Relaxed structures: Fm-3m ThGe(100) on P63/mmc PtSb(10-10)

4 cells of ThGe(100) on 3 of PtSb(10-10), with [011] along [1-210]; the film is strained by −3.1% and −3.6% in the plane and +0.5% along its normal. The learned potential PET-MAD placed the film on the substrate, for up to three pairs of terminations. DFT then relaxed up to 6 Å on each side of the interface, with the rest of the substrate held and the rest of the film rigid, and the same atoms of each slab alone.

The interface (16 Ge, 24 Pt, 24 Sb and 16 Th atoms), relaxed in r2SCAN+rVV10:
80
Lattice="4.16 0 0 0 16.561 0 0 0 38.4" pbc="T T F"
Sb 0 1.378 6.966
Sb 0 6.899 6.966
Sb 0 12.419 6.966
Pt 2.074 0.005 8.181
Pt 2.078 2.747 8.179
Pt 2.074 5.526 8.181
Pt 2.078 8.267 8.179
Pt 2.074 11.046 8.181
Pt 2.078 13.787 8.179
Sb 4.159 4.137 9.222
Sb 4.159 9.657 9.222
Sb 4.159 15.178 9.222
Sb 2.08 1.378 10.506
Sb 2.08 6.899 10.506
Sb 2.08 12.419 10.506
Pt 0 2.765 11.669
Pt 4.159 5.516 11.666
Pt 0 8.285 11.669
Pt 4.159 11.036 11.666
Pt 0 13.805 11.669
Pt 4.159 16.557 11.666
Sb 2.08 4.14 12.855
Sb 2.08 9.661 12.855
Sb 2.08 15.181 12.855
Sb 0 1.38 14.056
Sb 0 6.9 14.056
Sb 0 12.421 14.056
Pt 2.08 11.034 15.219
Pt 2.081 13.807 15.221
Pt 2.081 0.018 15.256
Pt 2.081 2.761 15.282
Pt 2.081 5.519 15.28
Pt 2.08 8.262 15.258
Sb 0.001 4.14 16.446
Sb 0.001 9.65 16.405
Sb 0.001 15.191 16.405
Sb 2.083 12.421 17.607
Sb 2.083 1.378 17.701
Sb 2.083 6.902 17.701
Pt 0.004 2.757 18.839
Pt 0.004 5.522 18.839
Pt 0.004 11.068 18.813
Pt 0.004 13.773 18.817
Pt 0.004 0.022 18.887
Pt 0.004 8.256 18.891
Sb 2.084 4.14 19.906
Sb 2.084 9.715 19.869
Sb 2.084 15.127 19.87
Th 0.005 12.418 21.709
Th 0.005 0.057 22.1
Th 0.005 8.217 22.098
Ge 2.085 2.053 22.33
Th 0.005 4.136 22.303
Ge 2.085 6.22 22.328
Ge 2.085 10.404 22.399
Ge 2.085 14.43 22.399
Ge 0.007 8.285 25.243
Ge 0.007 12.417 25.191
Ge 0.007 16.55 25.243
Th 2.087 2.067 25.317
Ge 0.007 4.137 25.326
Th 2.087 6.207 25.316
Th 2.087 10.352 25.313
Th 2.087 14.482 25.314
Th 0.007 4.136 28.324
Th 0.007 8.276 28.324
Th 0.007 12.417 28.324
Th 0.007 16.557 28.324
Ge 2.085 2.068 28.351
Ge 2.085 6.208 28.351
Ge 2.085 10.348 28.351
Ge 2.085 14.489 28.351
Th 2.093 2.066 31.296
Th 2.093 6.206 31.296
Th 2.093 10.347 31.296
Th 2.093 14.487 31.296
Ge 0.015 4.135 31.51
Ge 0.015 8.275 31.51
Ge 0.015 12.415 31.51
Ge 0.015 16.556 31.51

The strained slab of Fm-3m ThGe(100) alone (16 Ge and 16 Th atoms), relaxed in r2SCAN+rVV10:
32
Lattice="4.16 0 0 0 16.561 0 0 0 22.4" pbc="T T F"
Ge 2.089 2.067 6.554
Ge 2.089 6.208 6.554
Ge 2.089 10.348 6.555
Ge 2.089 14.488 6.554
Th 0.009 4.137 6.686
Th 0.009 8.277 6.686
Th 0.009 12.418 6.686
Th 0.009 16.558 6.686
Th 2.088 2.068 9.658
Ge 0.009 4.138 9.656
Th 2.088 6.208 9.658
Ge 0.009 8.278 9.657
Th 2.088 10.348 9.658
Ge 0.009 12.418 9.657
Th 2.088 14.488 9.658
Ge 0.009 16.558 9.657
Ge 2.086 2.068 12.721
Th 0.009 4.136 12.694
Ge 2.086 6.208 12.721
Th 0.009 8.276 12.694
Ge 2.086 10.348 12.721
Th 0.009 12.417 12.694
Ge 2.086 14.489 12.721
Th 0.009 16.557 12.694
Th 2.094 2.066 15.665
Th 2.094 6.206 15.665
Th 2.094 10.347 15.665
Th 2.094 14.487 15.665
Ge 0.016 4.135 15.88
Ge 0.016 8.275 15.88
Ge 0.016 12.415 15.88
Ge 0.016 16.556 15.88
